Relaxed structures: P6/mmm TiB2(0001) on F-43m ZnS(110)

10 cells of TiB2(0001) on 4 of ZnS(110), with [1-100] along [001]; the film is strained by +2.5% and +0.4% in the plane and −0.1% along its normal. The learned potential PET-MAD placed the film on the substrate, for up to three pairs of terminations. DFT then relaxed up to 6 Å on each side of the interface, with the rest of the substrate held and the rest of the film rigid, and the same atoms of each slab alone.

The interface (80 B, 40 S, 40 Ti and 40 Zn atoms), relaxed in r2SCAN+rVV10:
200
Lattice="0 5.3705 0 -15.19 0 0 0 0 44.8" pbc="T T F"
S -11.394 4.121 7.201
S -7.597 4.121 7.201
S -3.799 4.121 7.201
S -0.002 4.121 7.201
Zn -13.294 3.067 7.766
Zn -9.497 3.067 7.766
Zn -5.699 3.067 7.766
Zn -1.902 3.067 7.766
Zn -15.188 5.366 9.141
Zn -11.391 5.366 9.141
Zn -7.593 5.366 9.141
Zn -3.796 5.366 9.141
S -13.29 1.343 9.243
S -9.493 1.343 9.243
S -5.695 1.343 9.243
S -1.898 1.343 9.243
Zn -13.29 2.696 11.149
Zn -9.493 2.696 11.149
Zn -5.695 2.696 11.149
Zn -1.898 2.696 11.149
S -11.391 4.047 11.1
S -7.594 4.047 11.1
S -3.796 4.047 11.1
S 0.001 4.047 11.1
Zn -11.393 0 13.02
Zn -7.595 0 13.02
Zn -3.798 0 13.02
Zn 0 0 13.02
S -13.291 1.343 13.02
S -9.494 1.343 13.02
S -5.696 1.343 13.02
S -1.899 1.343 13.02
Zn -13.291 2.685 14.918
Zn -9.494 2.685 14.918
Zn -5.696 2.685 14.918
Zn -1.899 2.685 14.918
S -11.393 4.028 14.918
S -7.595 4.028 14.918
S -3.798 4.028 14.918
S 0 4.028 14.918
Zn -11.393 0 16.817
Zn -7.595 0 16.817
Zn -3.798 0 16.817
Zn 0 0 16.817
S -13.291 1.343 16.817
S -9.494 1.343 16.817
S -5.696 1.343 16.817
S -1.899 1.343 16.817
Zn -13.291 2.685 18.716
Zn -9.494 2.685 18.716
Zn -5.696 2.685 18.716
Zn -1.899 2.685 18.716
S -11.393 4.028 18.716
S -7.595 4.028 18.716
S -3.798 4.028 18.716
S 0 4.028 18.716
Zn -7.593 0.106 20.518
Zn -15.187 0.002 20.595
Zn -11.39 0.023 20.586
Zn -3.796 0.022 20.587
S -13.293 1.323 20.628
S -1.892 1.321 20.627
S -9.507 1.39 20.662
S -5.679 1.389 20.661
S -15.188 3.897 22.375
S -11.439 3.986 22.413
S -3.745 3.982 22.411
S -7.592 4.183 22.394
Zn -9.448 2.797 22.531
Zn -5.736 2.796 22.533
Zn -13.289 2.565 22.602
Zn -1.894 2.562 22.602
Zn -15.185 4.506 24.538
Zn -11.364 4.773 24.543
Zn -3.803 4.76 24.544
Zn -7.594 5.067 24.521
S -13.411 1.622 24.782
S -1.774 1.617 24.781
S -9.316 2.3 24.834
S -5.871 2.297 24.835
Ti -0.001 0.717 26.538
Ti -7.596 3.27 26.534
Ti -12.168 0.634 26.632
Ti -9.142 0.634 26.584
Ti -6.05 0.634 26.585
Ti -3.025 0.635 26.631
Ti -13.65 3.324 26.578
Ti -10.62 3.339 26.616
Ti -4.573 3.34 26.617
Ti -1.543 3.324 26.577
B -10.632 1.533 28.113
B -7.596 1.518 28.086
B -4.56 1.533 28.113
B -13.678 1.557 28.125
B -1.514 1.557 28.124
B -12.157 2.442 28.111
B -9.111 2.42 28.124
B -6.081 2.42 28.124
B -3.035 2.442 28.111
B -0.001 2.46 28.09
B -12.159 4.232 28.122
B -9.108 4.207 28.096
B -6.084 4.207 28.097
B -3.033 4.232 28.122
B -0.001 4.249 28.102
B -13.681 5.137 28.096
B -10.632 5.111 28.124
B -7.596 5.097 28.102
B -4.561 5.112 28.124
B -1.511 5.137 28.096
Ti -12.156 0.649 29.716
Ti -9.112 0.638 29.711
Ti -6.08 0.638 29.711
Ti -3.036 0.649 29.716
Ti -0.001 0.656 29.709
Ti -13.676 3.339 29.711
Ti -10.632 3.327 29.713
Ti -7.596 3.32 29.709
Ti -4.56 3.327 29.714
Ti -1.516 3.339 29.711
B -13.672 1.541 31.311
B -10.634 1.541 31.311
B -7.596 1.541 31.311
B -4.558 1.541 31.311
B -1.52 1.541 31.311
B -12.153 2.436 31.311
B -9.115 2.436 31.311
B -6.077 2.436 31.311
B -3.039 2.436 31.311
B -0.001 2.436 31.311
B -12.153 4.226 31.311
B -9.115 4.226 31.311
B -6.077 4.226 31.311
B -3.039 4.226 31.311
B -0.001 4.226 31.311
B -13.672 5.121 31.311
B -10.634 5.121 31.311
B -7.596 5.121 31.311
B -4.558 5.121 31.311
B -1.52 5.121 31.311
Ti -12.153 0.646 32.919
Ti -9.115 0.646 32.919
Ti -6.077 0.646 32.919
Ti -3.039 0.646 32.919
Ti -0.001 0.646 32.919
Ti -13.672 3.331 32.919
Ti -10.634 3.331 32.919
Ti -7.596 3.331 32.919
Ti -4.558 3.331 32.919
Ti -1.52 3.331 32.919
B -13.672 1.54 34.517
B -10.634 1.54 34.517
B -7.596 1.54 34.517
B -4.559 1.54 34.517
B -1.521 1.54 34.517
B -12.153 2.435 34.517
B -9.115 2.435 34.517
B -6.077 2.435 34.517
B -3.039 2.435 34.517
B -0.001 2.435 34.517
B -12.153 4.225 34.517
B -9.116 4.225 34.517
B -6.078 4.225 34.517
B -3.04 4.225 34.517
B -0.002 4.225 34.517
B -13.672 5.12 34.517
B -10.634 5.12 34.517
B -7.596 5.12 34.517
B -4.558 5.12 34.517
B -1.52 5.12 34.517
Ti -12.155 0.644 36.149
Ti -9.117 0.644 36.149
Ti -6.079 0.644 36.149
Ti -3.041 0.644 36.149
Ti -0.003 0.644 36.149
Ti -13.674 3.329 36.149
Ti -10.636 3.329 36.149
Ti -7.598 3.329 36.149
Ti -4.56 3.329 36.149
Ti -1.522 3.329 36.149
B -13.675 1.541 37.618
B -10.637 1.541 37.618
B -7.599 1.541 37.618
B -4.561 1.541 37.618
B -1.523 1.541 37.618
B -12.154 2.432 37.618
B -9.116 2.432 37.618
B -6.078 2.432 37.618
B -3.04 2.432 37.618
B -0.002 2.432 37.618
B -12.156 4.226 37.618
B -9.118 4.226 37.618
B -6.08 4.226 37.618
B -3.042 4.226 37.618
B -0.004 4.226 37.618
B -13.673 5.118 37.618
B -10.635 5.118 37.618
B -7.597 5.118 37.618
B -4.559 5.118 37.618
B -1.521 5.118 37.618

The strained slab of P6/mmm TiB2(0001) alone (80 B and 40 Ti atoms), relaxed in r2SCAN+rVV10:
120
Lattice="0 5.3705 0 -15.19 0 0 0 0 25.6" pbc="T T F"
Ti -12.152 0.655 7.308
Ti -9.114 0.655 7.308
Ti -6.076 0.655 7.308
Ti -3.038 0.655 7.308
Ti 0 0.655 7.308
Ti -13.671 3.34 7.308
Ti -10.633 3.34 7.308
Ti -7.595 3.34 7.308
Ti -4.557 3.34 7.308
Ti -1.519 3.34 7.308
B -13.671 1.549 8.82
B -10.633 1.549 8.82
B -7.595 1.549 8.82
B -4.557 1.549 8.82
B -1.519 1.549 8.82
B -12.152 2.446 8.82
B -9.114 2.446 8.82
B -6.076 2.446 8.82
B -3.038 2.446 8.82
B 0 2.446 8.82
B -12.152 4.235 8.82
B -9.114 4.235 8.82
B -6.076 4.235 8.82
B -3.038 4.235 8.82
B 0 4.235 8.82
B -13.671 5.131 8.82
B -10.633 5.131 8.82
B -7.595 5.131 8.82
B -4.557 5.131 8.82
B -1.519 5.131 8.82
Ti -12.152 0.655 10.433
Ti -9.114 0.655 10.433
Ti -6.076 0.655 10.433
Ti -3.038 0.655 10.433
Ti 0 0.655 10.433
Ti -13.671 3.34 10.433
Ti -10.633 3.34 10.433
Ti -7.595 3.34 10.433
Ti -4.557 3.34 10.433
Ti -1.519 3.34 10.433
B -13.671 1.55 12.028
B -10.633 1.55 12.028
B -7.595 1.55 12.028
B -4.557 1.55 12.028
B -1.519 1.55 12.028
B -12.152 2.445 12.028
B -9.114 2.445 12.028
B -6.076 2.445 12.028
B -3.038 2.445 12.028
B 0 2.445 12.028
B -12.152 4.235 12.028
B -9.114 4.235 12.028
B -6.076 4.235 12.028
B -3.038 4.235 12.028
B 0 4.235 12.028
B -13.671 5.13 12.028
B -10.633 5.13 12.028
B -7.595 5.13 12.028
B -4.557 5.13 12.028
B -1.519 5.13 12.028
Ti -12.152 0.655 13.636
Ti -9.114 0.655 13.636
Ti -6.076 0.655 13.636
Ti -3.038 0.655 13.636
Ti 0 0.655 13.636
Ti -13.671 3.34 13.636
Ti -10.633 3.34 13.636
Ti -7.595 3.34 13.636
Ti -4.557 3.34 13.636
Ti -1.519 3.34 13.636
B -13.671 1.549 15.234
B -10.633 1.549 15.234
B -7.595 1.549 15.234
B -4.557 1.549 15.234
B -1.519 1.549 15.234
B -12.152 2.444 15.234
B -9.114 2.444 15.234
B -6.076 2.444 15.234
B -3.038 2.444 15.234
B 0 2.444 15.234
B -12.152 4.234 15.234
B -9.114 4.234 15.234
B -6.076 4.234 15.234
B -3.038 4.234 15.234
B 0 4.234 15.234
B -13.671 5.129 15.234
B -10.633 5.129 15.234
B -7.595 5.129 15.234
B -4.557 5.129 15.234
B -1.519 5.129 15.234
Ti -12.153 0.653 16.866
Ti -9.115 0.653 16.866
Ti -6.077 0.653 16.866
Ti -3.039 0.653 16.866
Ti -0.001 0.653 16.866
Ti -13.672 3.338 16.866
Ti -10.634 3.338 16.866
Ti -7.596 3.338 16.866
Ti -4.558 3.338 16.866
Ti -1.52 3.338 16.866
B -13.674 1.55 18.335
B -10.636 1.55 18.335
B -7.598 1.55 18.335
B -4.56 1.55 18.335
B -1.522 1.55 18.335
B -12.153 2.442 18.335
B -9.115 2.442 18.335
B -6.077 2.442 18.335
B -3.039 2.442 18.335
B -0.001 2.442 18.335
B -12.155 4.235 18.335
B -9.117 4.235 18.335
B -6.079 4.235 18.335
B -3.041 4.235 18.335
B -0.003 4.235 18.335
B -13.672 5.127 18.335
B -10.634 5.127 18.335
B -7.596 5.127 18.335
B -4.558 5.127 18.335
B -1.52 5.127 18.335
